Relaxed crystal structures

FeCoP2 (Pmc21), relaxed in r2SCAN:
{"group": "Pmc2_1", "cell": {"a": 3.212, "b": 5.567, "c": 4.996}, "sites": [["Fe", "2a", 0, 0.9502, 0.002], ["Co", "2b", 0.5, 0.5469, 1.0065], ["P", "2a", 0, 0.3237, 0.1905], ["P", "2b", 0.5, 0.1679, 0.8112]]}

FeNiP2 (Pmc21), relaxed in r2SCAN:
{"group": "Pmc2_1", "cell": {"a": 3.257, "b": 5.598, "c": 5.043}, "sites": [["Fe", "2a", 0, 0.948, 0.002], ["Ni", "2b", 0.5, 0.5518, 0.005], ["P", "2a", 0, 0.3202, 0.19], ["P", "2b", 0.5, 0.1615, 0.8131]]}

CoP (Pnma), no spin, relaxed in r2SCAN:
{"group": "Pnma", "cell": {"a": 5.027, "b": 3.25, "c": 5.506}, "sites": [["Co", "4c", 0.0015, 0.25, 0.1974], ["P", "4c", 0.3086, 0.25, 0.9185]]}

Fe3CoP4 (Pmc21), relaxed in r2SCAN:
{"group": "Pmc2_1", "cell": {"a": 6.265, "b": 5.661, "c": 5.083}, "sites": [["Fe", "4c", 0.254, 0.9485, 0.002], ["Co", "2b", 0.5, 0.5435, 0.006], ["Fe", "2a", 0, 0.5459, 0.0035], ["P", "4c", 0.2469, 0.3236, 0.1919], ["P", "2a", 0, 0.1802, 0.8107], ["P", "2b", 0.5, 0.178, 0.8101]]}

Fe3CoP8 (P2/m), relaxed in r2SCAN:
{"group": "P2/m", "cell": {"a": 9.835, "b": 2.746, "c": 5.62, "beta": 90}, "sites": [["Co", "1a", 0, 0, 0], ["Fe", "1d", 0.5, 0, 0], ["Fe", "2n", 0.2491, 0.5, 0.4988], ["P", "2m", 0.0868, 0, 0.3723], ["P", "2m", 0.5857, 0, 0.3698], ["P", "2n", 0.3364, 0.5, 0.1314], ["P", "2n", 0.8346, 0.5, 0.1312]]}

CrFeP2 (P21/m), no spin, relaxed in r2SCAN:
{"group": "P2_1/m", "cell": {"a": 5.188, "b": 3.067, "c": 5.809, "beta": 90}, "sites": [["Fe", "2e", 0.0064, 0.25, 0.2038], ["Cr", "2e", 0.507, 0.25, 0.3115], ["P", "2e", 0.179, 0.25, 0.5713], ["P", "2e", 0.6908, 0.25, 0.9361]]}

FeCoP2 (P21/c), relaxed in r2SCAN:
{"group": "P2_1/c", "cell": {"a": 6.405, "b": 5.001, "c": 6.435, "beta": 119.89}, "sites": [["Fe", "4e", 0.9686, -0.0005, 0.1999], ["Co", "4e", 0.4819, -0.0042, 0.2042], ["P", "4e", 0.1579, 0.192, 0.5738], ["P", "4e", 0.6701, 0.187, 0.581]]}

FeCo3P4 (Pmc21), relaxed in r2SCAN:
{"group": "Pmc2_1", "cell": {"a": 6.5, "b": 5.535, "c": 4.986}, "sites": [["Co", "4c", 0.2494, 0.9502, 0], ["Fe", "2b", 0.5, 0.5503, 0.0031], ["Co", "2a", 0, 0.549, 0.0037], ["P", "4c", 0.2531, 0.3327, 0.1935], ["P", "2a", 0, 0.1689, 0.8108], ["P", "2b", 0.5, 0.1729, 0.8123]]}

MnFeCo2P4 (Pmc21), relaxed in r2SCAN:
{"group": "Pmc2_1", "cell": {"a": 6.417, "b": 5.631, "c": 5.056}, "sites": [["Co", "4c", 0.2527, 0.9522, 0], ["Fe", "2b", 0.5, 0.5501, 0.0011], ["Mn", "2a", 0, 0.5494, 0.004], ["P", "4c", 0.2562, 0.3236, 0.1926], ["P", "2a", 0, 0.1701, 0.8155], ["P", "2b", 0.5, 0.1766, 0.8108]]}
